Relaxed structures: amorphous Si66B34 oxynitride with 59% N

A learned potential made each cell by melting and quenching, and DFT then relaxed it at 0 K.

A cell of the glass, with its volume free (B14N34O24Si27), relaxed in r2SCAN+rVV10:
99
Lattice="10.486 0 0 0 10.486 0 0 0 10.486" pbc="T T T"
O 2.106 0.205 0.012
O 7.259 0.988 0.22
O 3.554 2.026 0.196
Si 0.953 9.601 0.228
Si 2.587 3.253 0.532
Si 9.994 3.426 0.551
B 3.058 5.681 0.632
N 1.78 8.127 0.55
Si 9.217 8.786 0.631
O 9.798 7.211 0.69
Si 3.436 8.396 0.772
N 4.086 6.749 0.861
B 5.377 6.481 1.047
N 6.602 5.931 1.232
N 7.705 8.986 1.209
N 1.79 5.634 1.428
Si 0.764 7.056 1.44
O 10.398 9.678 1.5
Si 7.231 0.043 1.563
O 9.684 2.827 2.023
O 5.722 0.306 2.133
N 2.535 3.436 2.245
O 7.102 3.394 2.169
N 3.588 9.159 2.295
B 1.713 4.605 2.474
Si 6.621 4.858 2.516
N 8.182 0.808 2.858
Si 4.416 0.026 2.988
Si 8.331 2.537 2.966
O 3.585 1.4 3.12
N 0.378 7.276 3.113
B 2.791 2.488 3.326
O 4.532 7 3.539
N 0.833 4.594 3.594
Si 3.638 8.368 3.849
B 0.918 8.399 3.882
Si 9.163 10.405 3.958
N 6.266 5.335 4.057
N 0.298 9.644 4.059
Si 0.028 6.001 4.188
N 8.193 3.319 4.495
O 8.904 5.858 4.511
B 5.283 6.375 4.487
N 4.54 9.676 4.512
N 2.192 2.733 4.641
B 1.049 3.636 4.674
N 2.178 8.057 4.669
O 8.436 9.208 4.909
N 9.788 1.178 5.009
Si 7.667 4.905 5.068
Si 0.429 10.476 5.553
Si 9.207 2.61 5.75
N 0.82 6.233 5.713
N 0.112 3.674 5.808
N 5.058 6.641 5.844
B 1.885 7.161 5.798
O 1.909 0.34 5.975
Si 2.643 1.785 6.057
Si 4.866 10.209 6.092
B 8.888 8.953 6.193
N 4.299 1.335 6.298
O 6.475 10.358 6.345
N 7.127 5.471 6.64
N 10.057 9.613 6.774
Si 0.221 5.053 6.856
B 5.764 5.903 6.862
O 2.581 7.145 6.989
N 8.319 2.724 7.115
Si 4.165 7.377 7.171
N 7.968 8.233 7.158
N 4.529 9.031 7.397
O 9.535 5.961 7.482
Si 8.082 6.572 7.629
Si 7.087 9.609 7.643
N 2.457 2.373 7.657
B 7.653 1.804 7.828
Si 4.184 1.929 7.924
O 4.659 3.469 8.054
N 4.951 6.11 8.103
O 0.779 4.333 8.196
N 8.153 0.372 8.303
O 0.126 1.399 8.323
Si 9.826 10.434 8.315
Si 1.061 2.747 8.534
O 6.449 1.767 8.569
B 4.616 9.672 8.83
N 4.051 0.554 8.956
O 6.186 9.812 9.034
Si 4.769 4.684 9.076
O 7.615 6.517 9.192
B 6.963 0.686 9.394
N 10.115 9.444 9.639
O 6.195 4.381 9.788
O 4.173 8.854 9.922
B 3.233 0.854 10.055
Si 7.515 5.223 10.166
N 1.002 2.963 10.335
N 3.432 4.618 10.267
N 8.891 4.403 10.444

A cell of the glass, with its volume free (B14N34O24Si27), relaxed in r2SCAN+rVV10:
99
Lattice="10.6065 0 0 0 10.6065 0 0 0 10.6065" pbc="T T T"
Si 5.125 3.942 0.042
Si 0.148 0.479 0.253
N 9.022 3.922 0.262
O 0.669 7.671 0.323
O 4.896 2.422 0.634
N 9.25 10.303 0.614
O 2.055 2.838 1.02
N 8.067 5.962 1.243
O 5.829 4.712 1.286
O 0.332 5.539 1.264
N 3.023 8.377 1.266
B 0.73 6.847 1.375
Si 4.743 8.262 1.362
Si 9.462 4.995 1.505
N 0.941 0.87 1.739
B 2.178 1.638 1.666
O 7.923 8.705 1.74
B 9.052 9.509 1.805
B 4.719 2.015 1.938
Si 7.463 7.232 2.201
N 3.478 1.283 2.263
N 5.783 7.197 2.422
O 1.095 7.24 2.644
Si 5.53 4.29 2.808
N 4.88 9.417 2.802
N 5.686 2.538 2.922
Si 2.404 8.176 2.868
N 9.85 9.485 3.049
O 4.048 4.773 3.114
Si 0.636 10.536 3.139
N 9.442 4.853 3.326
Si 3.657 10.521 3.272
N 2.109 9.754 3.532
B 7.959 5.329 3.594
N 8.248 6.741 3.669
N 8.772 2.542 3.828
Si 5.145 8.011 3.84
N 6.872 4.5 3.852
N 3.513 7.367 3.913
Si 7.02 2.754 3.979
B 9.607 6.264 3.962
B 9.333 1.255 4.107
O 0.094 1.064 4.212
B 9.602 3.676 4.197
Si 3.444 5.703 4.302
O 1.935 5.124 4.404
B 9.053 9.516 4.362
N 8.408 0.198 4.501
O 4.276 0.322 4.742
N 10.435 6.558 5.062
N 10.273 3.858 5.437
N 6.008 7.837 5.376
O 6.751 2.122 5.455
N 8.849 8.588 5.49
Si 0.865 5.182 5.603
B 3.861 1.069 5.709
N 4.358 5.529 5.692
Si 7.755 0.922 5.933
B 9.572 7.367 5.922
Si 7.23 8.761 6.232
Si 5.643 6.45 6.468
N 3.43 1.805 6.645
O 9.078 1.563 6.659
Si 9.967 2.887 6.84
N 6.95 10.363 6.806
N 1.865 4.983 7.079
N 6.808 5.197 7.12
N 9.332 6.762 7.193
Si 3.627 5.325 7.252
O 0.864 2.744 7.409
Si 8.449 5.317 7.736
O 7.143 7.974 7.666
N 4.602 6.709 7.847
N 4.592 3.997 7.893
Si 4.168 2.326 8.025
B 1.298 3.951 7.973
N 9.25 3.82 8.098
B 5.963 4.496 8.152
O 5.514 1.452 8.426
O 5.021 9.445 8.38
Si 6.161 10.564 8.363
Si 8.516 7.578 8.501
Si 4.332 8.043 8.947
N 2.72 8.096 9.098
O 3.069 2.286 9.243
N 8.284 6.121 9.258
O 9.017 8.875 9.283
N 1.06 4.073 9.413
N 6.381 4.295 9.546
Si 10.08 3.347 9.635
O 7.284 10.487 9.591
O 10.347 1.742 9.887
B 8.445 9.902 10.024
Si 2.44 3.453 10.196
O 1.223 10.076 10.189
O 3.633 4.558 10.426
Si 7.711 5.064 10.404
O 5.249 8.01 10.441
Si 1.959 8.602 10.422

A cell of the glass, with its volume free (B14N34O24Si27), relaxed in r2SCAN+rVV10:
99
Lattice="10.5162 0 0 0 10.5162 0 0 0 10.5162" pbc="T T T"
N 3.855 5.494 0.005
Si 1.02 0.5 0.113
N 5.866 2.977 0.173
O 1.131 2.116 0.348
B 5.769 1.424 0.358
N 9.019 2.799 0.462
Si 9.801 4.406 0.465
O 8.582 5.498 0.491
N 7.85 9.66 0.593
Si 5.033 4.395 0.665
Si 9.512 9.682 0.775
Si 7.422 2.775 1.161
O 6.095 5.577 1.166
N 2.194 7.302 1.153
N 10.46 0.366 1.484
N 6.626 1.275 1.53
Si 10.328 2.196 1.528
Si 3.329 6.018 1.544
O 9.911 8.259 1.473
Si 7.595 5.509 1.783
N 0.222 4.168 1.882
Si 6.945 10.172 1.924
N 3.916 4.294 2.045
O 5.628 9.177 2.228
B 9.646 7.226 2.341
N 7.596 3.908 2.462
N 8.298 6.722 2.776
Si 1.771 7.441 2.8
N 0.288 6.558 2.91
B 10.512 5.081 2.99
N 9.668 2.107 3.152
B 3.535 3.771 3.182
N 3.347 6.68 3.168
B 6.248 8.848 3.428
N 7.495 9.709 3.466
O 1.618 1.099 3.601
Si 8.74 3.385 3.705
O 1.693 8.78 3.72
N 9.65 4.792 4.14
Si 0.031 1.179 4.25
N 3.193 3.373 4.418
Si 8.535 6.101 4.402
N 5.881 7.893 4.417
Si 4.345 7.007 4.557
B 8.211 10.128 4.645
O 9.549 10.49 4.7
Si 2.267 1.95 4.849
O 7.115 5.366 4.864
N 7.807 2.947 5.014
B 6.868 4.064 5.117
O 4.478 5.597 5.349
Si 1.938 8.531 5.328
O 3.421 7.934 5.519
N 0.724 2.019 5.613
N 8.598 7.38 5.551
N 5.763 3.378 5.74
Si 4.252 4.05 5.727
Si 7.05 8.201 5.713
O 3.384 1.229 5.798
O 0.784 7.509 5.757
N 7.451 9.865 5.868
B 6.85 2.409 5.955
O 1.843 9.802 6.284
Si 9.934 7.619 6.636
Si 2.757 0.38 7.041
N 7.2 1.569 7.05
O 6.264 7.781 7.024
B 7.386 0.153 7.072
O 3.453 3.733 7.079
Si 0.519 2.167 7.325
N 1.005 3.8 7.634
B 2.351 4.333 7.61
O 10.092 6.27 7.561
N 9.932 9.019 7.627
B 8.39 2.21 7.695
N 9.59 1.386 7.86
N 8.387 3.607 7.928
O 1.756 1.25 7.976
O 3.92 10.327 7.976
B 7.974 4.781 8.179
N 2.334 5.686 8.188
Si 0.628 5.328 8.336
O 5.07 6.009 8.33
B 9.318 10.421 8.303
Si 6.335 6.996 8.397
N 7.809 10.19 8.402
O 7.615 6.001 8.469
B 0.089 8.888 8.84
Si 3.662 6.373 9.043
O 0.894 7.926 9.37
N 3.602 8.071 9.425
O 6.375 8.119 9.546
Si 3.947 9.827 9.532
Si 6.891 9.686 9.699
N 10.233 10.065 9.666
O 0.187 5.036 9.832
N 5.41 0.125 10.136
Si 2.168 8.302 10.327
N 2.425 10.036 10.431
